Relaxed structures from a DFT study of IrH(PF3)4 adsorbed on Ir(111) precovered with 5.6 CO per nm²

They can include metastable forms and reference structures, such as a clean host or a free molecule. Learned potentials proposed many of the starting structures, and made any amorphous part.

A slab (C9F12HIr151O9P4), relaxed in rev-vdW-DF2 with the first 100 atoms held:
186
Lattice="13.643 0 0 -6.8215 11.8152 0 0 0 32.5" pbc="T T F"
Ir 1.364 0.788 6
Ir 4.093 0.788 6
Ir 6.821 0.788 6
Ir 9.55 0.788 6
Ir 12.279 0.788 6
Ir 0 3.151 6
Ir 2.729 3.151 6
Ir 5.457 3.151 6
Ir 8.186 3.151 6
Ir 10.914 3.151 6
Ir -1.364 5.514 6
Ir 1.364 5.514 6
Ir 4.093 5.514 6
Ir 6.822 5.514 6
Ir 9.55 5.514 6
Ir -2.729 7.877 6
Ir 0 7.877 6
Ir 2.729 7.877 6
Ir 5.457 7.877 6
Ir 8.186 7.877 6
Ir -4.093 10.24 6
Ir -1.364 10.24 6
Ir 1.364 10.24 6
Ir 4.093 10.24 6
Ir 6.822 10.24 6
Ir 0 0 8.228
Ir 2.729 0 8.228
Ir 5.457 0 8.228
Ir 8.186 0 8.228
Ir 10.914 0 8.228
Ir -1.364 2.363 8.228
Ir 1.364 2.363 8.228
Ir 4.093 2.363 8.228
Ir 6.822 2.363 8.228
Ir 9.55 2.363 8.228
Ir -2.729 4.726 8.228
Ir 0 4.726 8.228
Ir 2.729 4.726 8.228
Ir 5.457 4.726 8.228
Ir 8.186 4.726 8.228
Ir -4.093 7.089 8.228
Ir -1.364 7.089 8.228
Ir 1.364 7.089 8.228
Ir 4.093 7.089 8.228
Ir 6.821 7.089 8.228
Ir -5.457 9.452 8.228
Ir -2.729 9.452 8.228
Ir 0 9.452 8.228
Ir 2.729 9.452 8.228
Ir 5.457 9.452 8.228
Ir 0 1.575 10.456
Ir 2.729 1.575 10.456
Ir 5.457 1.575 10.456
Ir 8.186 1.575 10.456
Ir 10.914 1.575 10.456
Ir -1.364 3.938 10.456
Ir 1.364 3.938 10.456
Ir 4.093 3.938 10.456
Ir 6.822 3.938 10.456
Ir 9.55 3.938 10.456
Ir -2.729 6.301 10.456
Ir 0 6.301 10.456
Ir 2.729 6.301 10.456
Ir 5.457 6.301 10.456
Ir 8.186 6.301 10.456
Ir -4.093 8.665 10.456
Ir -1.364 8.665 10.456
Ir 1.364 8.665 10.456
Ir 4.093 8.665 10.456
Ir 6.821 8.665 10.456
Ir -5.457 11.027 10.456
Ir -2.729 11.027 10.456
Ir 0 11.027 10.456
Ir 2.729 11.027 10.456
Ir 5.457 11.027 10.456
Ir 1.364 0.788 12.684
Ir 4.093 0.788 12.684
Ir 6.821 0.788 12.684
Ir 9.55 0.788 12.684
Ir 12.279 0.788 12.684
Ir 0 3.151 12.684
Ir 2.729 3.151 12.684
Ir 5.457 3.151 12.684
Ir 8.186 3.151 12.684
Ir 10.914 3.151 12.684
Ir -1.364 5.514 12.684
Ir 1.364 5.514 12.684
Ir 4.093 5.514 12.684
Ir 6.822 5.514 12.684
Ir 9.55 5.514 12.684
Ir -2.729 7.877 12.684
Ir 0 7.877 12.684
Ir 2.729 7.877 12.684
Ir 5.457 7.877 12.684
Ir 8.186 7.877 12.684
Ir -4.093 10.24 12.684
Ir -1.364 10.24 12.684
Ir 1.364 10.24 12.684
Ir 4.093 10.24 12.684
Ir 6.822 10.24 12.684
Ir -0.003 0.006 14.913
Ir 2.742 0.011 14.918
Ir -1.352 2.387 14.905
Ir 1.374 2.382 14.927
Ir 6.804 2.367 14.912
Ir 9.541 2.367 14.877
Ir -2.728 4.724 14.887
Ir -0.006 4.716 14.907
Ir 2.737 4.706 14.915
Ir 5.472 4.705 14.928
Ir 8.179 4.74 14.907
Ir -1.361 7.088 14.887
Ir 1.367 7.079 14.88
Ir 4.101 7.089 14.909
Ir 6.84 7.069 14.906
Ir 9.548 7.089 14.886
Ir -0.025 9.448 14.906
Ir 2.732 9.449 14.885
Ir -5.449 9.457 14.882
Ir -2.715 9.451 14.908
Ir 5.457 9.453 14.889
Ir -1.386 11.813 14.924
Ir 1.353 11.812 14.897
Ir 4.098 11.811 14.885
Ir 4.094 2.358 14.976
Ir 10.898 1.571 17.043
Ir 9.559 3.917 17.035
Ir -2.734 6.302 17.037
Ir 0.014 6.323 17.038
Ir 2.73 6.344 17.05
Ir -4.109 8.662 17.038
Ir 8.226 1.55 17.052
Ir -0.034 1.556 17.062
Ir 5.459 6.336 17.057
Ir 4.101 8.638 17.147
Ir 1.377 8.659 17.052
Ir 6.821 8.681 17.054
Ir -5.498 11.003 17.057
Ir 0.039 11.008 17.064
Ir 2.693 11.039 17.089
Ir 5.481 11.043 17.152
Ir 5.493 1.54 17.279
Ir 2.68 1.557 17.281
Ir -1.42 3.937 17.301
Ir 6.867 3.946 17.276
Ir 1.337 3.975 17.265
Ir 4.104 3.984 17.278
Ir 8.206 6.353 17.308
Ir -1.334 8.619 17.305
Ir -2.749 10.983 17.27
H 4.077 10.246 18.212
C 5.678 1.355 19.107
C 2.436 1.472 19.107
C 7.198 3.893 19.092
C -1.725 4.119 19.109
C 4.181 4.13 19.113
C 1.225 4.246 19.089
C 8.432 6.586 19.121
C -1.275 8.246 19.111
C -2.86 10.741 19.097
F 10.52 1.554 20.038
F 5.449 6.902 20.142
F 3.017 7.093 20.076
F -0.725 1.285 20.242
O 7.426 3.858 20.227
O -1.941 4.243 20.241
O 1.152 4.435 20.229
O -1.243 7.976 20.237
F 7.909 9.751 20.192
Ir 4.532 10.132 20.226
O -2.932 10.579 20.241
O 5.778 1.236 20.254
O 2.279 1.423 20.255
O 4.238 4.207 20.268
O 8.586 6.756 20.257
P 4.291 7.885 20.501
F 1.324 9.307 20.503
P 11.585 0.544 20.558
F 1.634 11.677 20.736
P 2.413 10.338 20.942
P 6.615 9.905 21.059
F 4.207 7.552 22.033
F 6.844 8.693 22.023
F 7.105 11.07 21.985
F 11.486 0.9 22.08
F 2.232 10.207 22.493

A slab (C9F12HIr151O9P4), relaxed in rev-vdW-DF2 with the first 100 atoms held:
186
Lattice="13.643 0 0 -6.8215 11.8152 0 0 0 32.5" pbc="T T F"
Ir 1.364 0.788 6
Ir 4.093 0.788 6
Ir 6.821 0.788 6
Ir 9.55 0.788 6
Ir 12.279 0.788 6
Ir 0 3.151 6
Ir 2.729 3.151 6
Ir 5.457 3.151 6
Ir 8.186 3.151 6
Ir 10.914 3.151 6
Ir -1.364 5.514 6
Ir 1.364 5.514 6
Ir 4.093 5.514 6
Ir 6.822 5.514 6
Ir 9.55 5.514 6
Ir -2.729 7.877 6
Ir 0 7.877 6
Ir 2.729 7.877 6
Ir 5.457 7.877 6
Ir 8.186 7.877 6
Ir -4.093 10.24 6
Ir -1.364 10.24 6
Ir 1.364 10.24 6
Ir 4.093 10.24 6
Ir 6.822 10.24 6
Ir 0 0 8.228
Ir 2.729 0 8.228
Ir 5.457 0 8.228
Ir 8.186 0 8.228
Ir 10.914 0 8.228
Ir -1.364 2.363 8.228
Ir 1.364 2.363 8.228
Ir 4.093 2.363 8.228
Ir 6.822 2.363 8.228
Ir 9.55 2.363 8.228
Ir -2.729 4.726 8.228
Ir 0 4.726 8.228
Ir 2.729 4.726 8.228
Ir 5.457 4.726 8.228
Ir 8.186 4.726 8.228
Ir -4.093 7.089 8.228
Ir -1.364 7.089 8.228
Ir 1.364 7.089 8.228
Ir 4.093 7.089 8.228
Ir 6.821 7.089 8.228
Ir -5.457 9.452 8.228
Ir -2.729 9.452 8.228
Ir 0 9.452 8.228
Ir 2.729 9.452 8.228
Ir 5.457 9.452 8.228
Ir 0 1.575 10.456
Ir 2.729 1.575 10.456
Ir 5.457 1.575 10.456
Ir 8.186 1.575 10.456
Ir 10.914 1.575 10.456
Ir -1.364 3.938 10.456
Ir 1.364 3.938 10.456
Ir 4.093 3.938 10.456
Ir 6.822 3.938 10.456
Ir 9.55 3.938 10.456
Ir -2.729 6.301 10.456
Ir 0 6.301 10.456
Ir 2.729 6.301 10.456
Ir 5.457 6.301 10.456
Ir 8.186 6.301 10.456
Ir -4.093 8.665 10.456
Ir -1.364 8.665 10.456
Ir 1.364 8.665 10.456
Ir 4.093 8.665 10.456
Ir 6.821 8.665 10.456
Ir -5.457 11.027 10.456
Ir -2.729 11.027 10.456
Ir 0 11.027 10.456
Ir 2.729 11.027 10.456
Ir 5.457 11.027 10.456
Ir 1.364 0.788 12.684
Ir 4.093 0.788 12.684
Ir 6.821 0.788 12.684
Ir 9.55 0.788 12.684
Ir 12.279 0.788 12.684
Ir 0 3.151 12.684
Ir 2.729 3.151 12.684
Ir 5.457 3.151 12.684
Ir 8.186 3.151 12.684
Ir 10.914 3.151 12.684
Ir -1.364 5.514 12.684
Ir 1.364 5.514 12.684
Ir 4.093 5.514 12.684
Ir 6.822 5.514 12.684
Ir 9.55 5.514 12.684
Ir -2.729 7.877 12.684
Ir 0 7.877 12.684
Ir 2.729 7.877 12.684
Ir 5.457 7.877 12.684
Ir 8.186 7.877 12.684
Ir -4.093 10.24 12.684
Ir -1.364 10.24 12.684
Ir 1.364 10.24 12.684
Ir 4.093 10.24 12.684
Ir 6.822 10.24 12.684
Ir 2.722 0.012 14.905
Ir 5.459 0.005 14.888
Ir 8.188 0.007 14.896
Ir -1.363 2.372 14.897
Ir 1.375 2.357 14.904
Ir 4.083 2.357 14.904
Ir 6.838 2.37 14.932
Ir 9.54 2.364 14.897
Ir -2.717 4.727 14.925
Ir -0.015 4.728 14.913
Ir 2.726 4.734 14.898
Ir 5.46 4.72 14.898
Ir 8.179 4.715 14.906
Ir -1.372 7.072 14.913
Ir 1.372 7.094 14.936
Ir 4.075 7.086 14.907
Ir 6.817 7.092 14.894
Ir 9.552 7.083 14.895
Ir -2.731 9.447 14.892
Ir 0.01 9.442 14.904
Ir 2.723 9.442 14.9
Ir 8.16 9.444 14.912
Ir 5.463 9.459 14.924
Ir 4.096 11.811 14.898
Ir 6.81 11.804 14.904
Ir 10.921 1.581 17.044
Ir 4.086 3.929 17.049
Ir 5.455 6.298 17.044
Ir 8.181 6.3 17.046
Ir 2.732 11.03 17.046
Ir 5.447 1.55 17.064
Ir 0.008 1.573 17.051
Ir 1.373 3.933 17.055
Ir 9.548 3.937 17.058
Ir -0.007 6.303 17.075
Ir -4.08 8.693 17.055
Ir -1.382 8.689 17.068
Ir 4.086 8.665 17.06
Ir -5.445 11.024 17.065
Ir -2.72 11.017 17.064
Ir -0.025 11.037 17.056
Ir 2.734 1.566 17.321
Ir 8.198 1.56 17.289
Ir -1.348 3.925 17.302
Ir 6.809 3.96 17.3
Ir -2.743 6.333 17.297
Ir 2.735 6.283 17.301
Ir 6.831 8.646 17.286
Ir 1.353 8.695 17.292
Ir 5.45 11.056 17.299
C 8.466 1.53 19.117
C -1.254 3.776 19.141
C 6.688 4.097 19.138
C 2.813 6.125 19.14
C -3.01 6.377 19.12
C 6.715 8.402 19.114
C 1.42 8.937 19.118
C 5.372 11.211 19.139
C 2.758 1.505 19.163
O 6.593 8.23 20.25
O 2.783 1.451 20.318
O 8.67 1.55 20.254
O -1.197 3.681 20.291
O 6.606 4.182 20.288
O 2.859 6.024 20.291
O -3.218 6.39 20.259
O 1.499 9.114 20.259
O 5.323 11.316 20.288
F 6.121 0.015 20.443
F -4.462 9.701 20.462
H -1.719 9.246 20.675
F -0.323 6.829 20.831
P -3.982 9.427 21.943
P -0.719 11.294 21.931
P -0.675 7.442 22.244
F 8.759 8.172 22.246
F 0.816 11.446 22.247
Ir -1.787 9.379 22.302
F 5.622 0.8 22.643
F -4.876 10.497 22.676
F -1.294 6.151 22.901
F 0.753 7.329 22.9
P -1.863 9.53 24.549
F -3.259 9.58 25.268
F -1.197 10.764 25.257
F -1.204 8.389 25.405

A slab (C9F12HIr151O9P4), relaxed in rev-vdW-DF2 with the first 100 atoms held:
186
Lattice="13.643 0 0 -6.8215 11.8152 0 0 0 32.5" pbc="T T F"
Ir 1.364 0.788 6
Ir 4.093 0.788 6
Ir 6.821 0.788 6
Ir 9.55 0.788 6
Ir 12.279 0.788 6
Ir 0 3.151 6
Ir 2.729 3.151 6
Ir 5.457 3.151 6
Ir 8.186 3.151 6
Ir 10.914 3.151 6
Ir -1.364 5.514 6
Ir 1.364 5.514 6
Ir 4.093 5.514 6
Ir 6.822 5.514 6
Ir 9.55 5.514 6
Ir -2.729 7.877 6
Ir 0 7.877 6
Ir 2.729 7.877 6
Ir 5.457 7.877 6
Ir 8.186 7.877 6
Ir -4.093 10.24 6
Ir -1.364 10.24 6
Ir 1.364 10.24 6
Ir 4.093 10.24 6
Ir 6.822 10.24 6
Ir 0 0 8.228
Ir 2.729 0 8.228
Ir 5.457 0 8.228
Ir 8.186 0 8.228
Ir 10.914 0 8.228
Ir -1.364 2.363 8.228
Ir 1.364 2.363 8.228
Ir 4.093 2.363 8.228
Ir 6.822 2.363 8.228
Ir 9.55 2.363 8.228
Ir -2.729 4.726 8.228
Ir 0 4.726 8.228
Ir 2.729 4.726 8.228
Ir 5.457 4.726 8.228
Ir 8.186 4.726 8.228
Ir -4.093 7.089 8.228
Ir -1.364 7.089 8.228
Ir 1.364 7.089 8.228
Ir 4.093 7.089 8.228
Ir 6.821 7.089 8.228
Ir -5.457 9.452 8.228
Ir -2.729 9.452 8.228
Ir 0 9.452 8.228
Ir 2.729 9.452 8.228
Ir 5.457 9.452 8.228
Ir 0 1.575 10.456
Ir 2.729 1.575 10.456
Ir 5.457 1.575 10.456
Ir 8.186 1.575 10.456
Ir 10.914 1.575 10.456
Ir -1.364 3.938 10.456
Ir 1.364 3.938 10.456
Ir 4.093 3.938 10.456
Ir 6.822 3.938 10.456
Ir 9.55 3.938 10.456
Ir -2.729 6.301 10.456
Ir 0 6.301 10.456
Ir 2.729 6.301 10.456
Ir 5.457 6.301 10.456
Ir 8.186 6.301 10.456
Ir -4.093 8.665 10.456
Ir -1.364 8.665 10.456
Ir 1.364 8.665 10.456
Ir 4.093 8.665 10.456
Ir 6.821 8.665 10.456
Ir -5.457 11.027 10.456
Ir -2.729 11.027 10.456
Ir 0 11.027 10.456
Ir 2.729 11.027 10.456
Ir 5.457 11.027 10.456
Ir 1.364 0.788 12.684
Ir 4.093 0.788 12.684
Ir 6.821 0.788 12.684
Ir 9.55 0.788 12.684
Ir 12.279 0.788 12.684
Ir 0 3.151 12.684
Ir 2.729 3.151 12.684
Ir 5.457 3.151 12.684
Ir 8.186 3.151 12.684
Ir 10.914 3.151 12.684
Ir -1.364 5.514 12.684
Ir 1.364 5.514 12.684
Ir 4.093 5.514 12.684
Ir 6.822 5.514 12.684
Ir 9.55 5.514 12.684
Ir -2.729 7.877 12.684
Ir 0 7.877 12.684
Ir 2.729 7.877 12.684
Ir 5.457 7.877 12.684
Ir 8.186 7.877 12.684
Ir -4.093 10.24 12.684
Ir -1.364 10.24 12.684
Ir 1.364 10.24 12.684
Ir 4.093 10.24 12.684
Ir 6.822 10.24 12.684
Ir 0.005 0.002 14.896
Ir 2.744 0.01 14.914
Ir 5.438 0 14.929
Ir 8.181 0 14.917
Ir -1.357 2.366 14.874
Ir 1.382 2.378 14.919
Ir 6.81 2.372 14.922
Ir 9.537 2.381 14.899
Ir 0.005 4.724 14.887
Ir 2.729 4.704 14.921
Ir 5.464 4.709 14.922
Ir 8.191 4.731 14.948
Ir 10.9 4.726 14.888
Ir -1.369 7.094 14.887
Ir 1.369 7.085 14.876
Ir 4.098 7.089 14.91
Ir 6.832 7.069 14.898
Ir 9.547 7.081 14.89
Ir -0.025 9.449 14.908
Ir 5.453 9.447 14.883
Ir -5.446 9.453 14.88
Ir -2.716 9.451 14.91
Ir 2.727 9.454 14.891
Ir 4.086 11.812 14.885
Ir 4.098 2.359 14.975
Ir 10.925 1.569 17.039
Ir -1.368 3.93 17.034
Ir -2.708 6.297 17.043
Ir 0.005 6.313 17.035
Ir -4.115 8.667 17.041
Ir 6.817 8.684 17.046
Ir 8.216 1.546 17.061
Ir -0.043 1.559 17.055
Ir 2.72 6.343 17.053
Ir 5.451 6.34 17.053
Ir 1.372 8.657 17.059
Ir -5.496 11.003 17.053
Ir 0.036 11.009 17.067
Ir 2.709 11.04 17.136
Ir 5.492 11.045 17.091
Ir 4.091 8.638 17.151
Ir 5.487 1.543 17.287
Ir 2.675 1.557 17.274
Ir 9.612 3.922 17.296
Ir 1.301 3.973 17.291
Ir 4.082 3.984 17.279
Ir 6.835 3.951 17.255
Ir 8.194 6.372 17.302
Ir -1.337 8.62 17.3
Ir -2.752 10.986 17.275
H 4.068 10.232 18.224
C 5.654 1.361 19.115
C 2.409 1.492 19.101
C 6.961 4.001 19.096
C 9.947 4.011 19.106
C 4.019 4.133 19.113
C 0.959 4.178 19.096
C 8.325 6.671 19.118
C -1.337 8.234 19.103
C -2.939 10.733 19.095
F 11.451 1.537 20.023
F 2.821 6.874 20.07
F 5.254 7.069 20.143
O 2.24 1.462 20.246
O 10.167 4.094 20.241
O 0.726 4.32 20.221
O -1.347 7.96 20.228
Ir 3.787 10.104 20.231
O -3.075 10.559 20.232
O 5.743 1.244 20.265
F 9.063 1.226 20.349
O 7.047 4.04 20.25
O 3.974 4.21 20.269
O 8.425 6.862 20.256
F 7.07 9.398 20.296
F 0.429 10.485 20.311
P 3.953 7.852 20.504
P 10.429 0.513 20.593
P 5.922 10.246 20.929
F 6.604 11.651 20.969
P 1.7 9.97 21.064
F 1.185 8.572 21.529
F 3.939 7.506 22.035
F 10.602 0.864 22.109
F 6.146 9.827 22.423
F 1.487 10.776 22.393

A slab (C9F12HIr151O9P4), relaxed in rev-vdW-DF2 with the first 100 atoms held:
186
Lattice="13.643 0 0 -6.8215 11.8152 0 0 0 32.5" pbc="T T F"
Ir 1.364 0.788 6
Ir 4.093 0.788 6
Ir 6.821 0.788 6
Ir 9.55 0.788 6
Ir 12.279 0.788 6
Ir 0 3.151 6
Ir 2.729 3.151 6
Ir 5.457 3.151 6
Ir 8.186 3.151 6
Ir 10.914 3.151 6
Ir -1.364 5.514 6
Ir 1.364 5.514 6
Ir 4.093 5.514 6
Ir 6.822 5.514 6
Ir 9.55 5.514 6
Ir -2.729 7.877 6
Ir 0 7.877 6
Ir 2.729 7.877 6
Ir 5.457 7.877 6
Ir 8.186 7.877 6
Ir -4.093 10.24 6
Ir -1.364 10.24 6
Ir 1.364 10.24 6
Ir 4.093 10.24 6
Ir 6.822 10.24 6
Ir 0 0 8.228
Ir 2.729 0 8.228
Ir 5.457 0 8.228
Ir 8.186 0 8.228
Ir 10.914 0 8.228
Ir -1.364 2.363 8.228
Ir 1.364 2.363 8.228
Ir 4.093 2.363 8.228
Ir 6.822 2.363 8.228
Ir 9.55 2.363 8.228
Ir -2.729 4.726 8.228
Ir 0 4.726 8.228
Ir 2.729 4.726 8.228
Ir 5.457 4.726 8.228
Ir 8.186 4.726 8.228
Ir -4.093 7.089 8.228
Ir -1.364 7.089 8.228
Ir 1.364 7.089 8.228
Ir 4.093 7.089 8.228
Ir 6.821 7.089 8.228
Ir -5.457 9.452 8.228
Ir -2.729 9.452 8.228
Ir 0 9.452 8.228
Ir 2.729 9.452 8.228
Ir 5.457 9.452 8.228
Ir 0 1.575 10.456
Ir 2.729 1.575 10.456
Ir 5.457 1.575 10.456
Ir 8.186 1.575 10.456
Ir 10.914 1.575 10.456
Ir -1.364 3.938 10.456
Ir 1.364 3.938 10.456
Ir 4.093 3.938 10.456
Ir 6.822 3.938 10.456
Ir 9.55 3.938 10.456
Ir -2.729 6.301 10.456
Ir 0 6.301 10.456
Ir 2.729 6.301 10.456
Ir 5.457 6.301 10.456
Ir 8.186 6.301 10.456
Ir -4.093 8.665 10.456
Ir -1.364 8.665 10.456
Ir 1.364 8.665 10.456
Ir 4.093 8.665 10.456
Ir 6.821 8.665 10.456
Ir -5.457 11.027 10.456
Ir -2.729 11.027 10.456
Ir 0 11.027 10.456
Ir 2.729 11.027 10.456
Ir 5.457 11.027 10.456
Ir 1.364 0.788 12.684
Ir 4.093 0.788 12.684
Ir 6.821 0.788 12.684
Ir 9.55 0.788 12.684
Ir 12.279 0.788 12.684
Ir 0 3.151 12.684
Ir 2.729 3.151 12.684
Ir 5.457 3.151 12.684
Ir 8.186 3.151 12.684
Ir 10.914 3.151 12.684
Ir -1.364 5.514 12.684
Ir 1.364 5.514 12.684
Ir 4.093 5.514 12.684
Ir 6.822 5.514 12.684
Ir 9.55 5.514 12.684
Ir -2.729 7.877 12.684
Ir 0 7.877 12.684
Ir 2.729 7.877 12.684
Ir 5.457 7.877 12.684
Ir 8.186 7.877 12.684
Ir -4.093 10.24 12.684
Ir -1.364 10.24 12.684
Ir 1.364 10.24 12.684
Ir 4.093 10.24 12.684
Ir 6.822 10.24 12.684
Ir 2.722 0.013 14.905
Ir 5.459 0.005 14.887
Ir 8.188 0.006 14.894
Ir -1.364 2.371 14.899
Ir 1.373 2.357 14.904
Ir 4.083 2.357 14.904
Ir 6.837 2.372 14.931
Ir 9.537 2.362 14.903
Ir -2.718 4.727 14.928
Ir -0.016 4.727 14.912
Ir 2.726 4.734 14.898
Ir 5.46 4.72 14.899
Ir 8.18 4.715 14.907
Ir -4.09 7.082 14.896
Ir -1.372 7.071 14.912
Ir 1.372 7.094 14.935
Ir 4.075 7.086 14.907
Ir 6.818 7.093 14.895
Ir -2.731 9.447 14.891
Ir 0.011 9.441 14.903
Ir 2.725 9.443 14.899
Ir 8.163 9.445 14.909
Ir 5.465 9.459 14.926
Ir 4.096 11.811 14.898
Ir 6.81 11.804 14.904
Ir 10.916 1.581 17.047
Ir 4.087 3.929 17.048
Ir 5.457 6.302 17.046
Ir 8.182 6.3 17.047
Ir 2.733 11.031 17.046
Ir 5.444 1.55 17.062
Ir 0.007 1.573 17.051
Ir 1.373 3.933 17.054
Ir 9.546 3.933 17.062
Ir -0.007 6.304 17.075
Ir -4.077 8.693 17.055
Ir -1.38 8.687 17.064
Ir 4.09 8.664 17.061
Ir -5.444 11.025 17.064
Ir -2.72 11.018 17.063
Ir -0.027 11.033 17.053
Ir 2.733 1.567 17.318
Ir 8.193 1.556 17.295
Ir -1.349 3.925 17.302
Ir 6.81 3.961 17.299
Ir -2.743 6.334 17.302
Ir 2.736 6.282 17.3
Ir 6.835 8.649 17.286
Ir 1.355 8.694 17.288
Ir 5.449 11.056 17.299
C 8.307 1.428 19.133
C -1.244 3.781 19.141
C 6.7 4.113 19.137
C 2.811 6.11 19.139
C -2.986 6.381 19.129
C 6.8 8.46 19.122
C 1.468 8.937 19.111
C 5.354 11.216 19.137
C 2.751 1.523 19.162
O 1.589 9.114 20.249
O 8.379 1.356 20.285
O 2.772 1.484 20.317
O -1.178 3.692 20.291
O 6.627 4.21 20.287
O 2.854 5.997 20.288
O -3.177 6.391 20.271
O 6.742 8.335 20.269
O 5.292 11.324 20.286
F -3.891 9.452 20.497
F -0.791 10.918 20.487
F -0.367 7.072 20.832
P -3.794 9.344 22.081
P -0.801 10.832 22.063
F 8.782 8.219 22.312
F 0.718 11.096 22.337
F 5.473 0.459 22.352
P -0.516 7.417 22.376
F -4.706 10.593 22.395
F 1.021 7.405 22.721
F -0.878 5.974 22.879
Ir -1.818 9.093 23.072
H -2.586 7.891 23.864
P -1.532 9.806 25.157
F -0.723 11.13 25.44
F -2.8 10.116 26.037
F -0.808 8.862 26.189
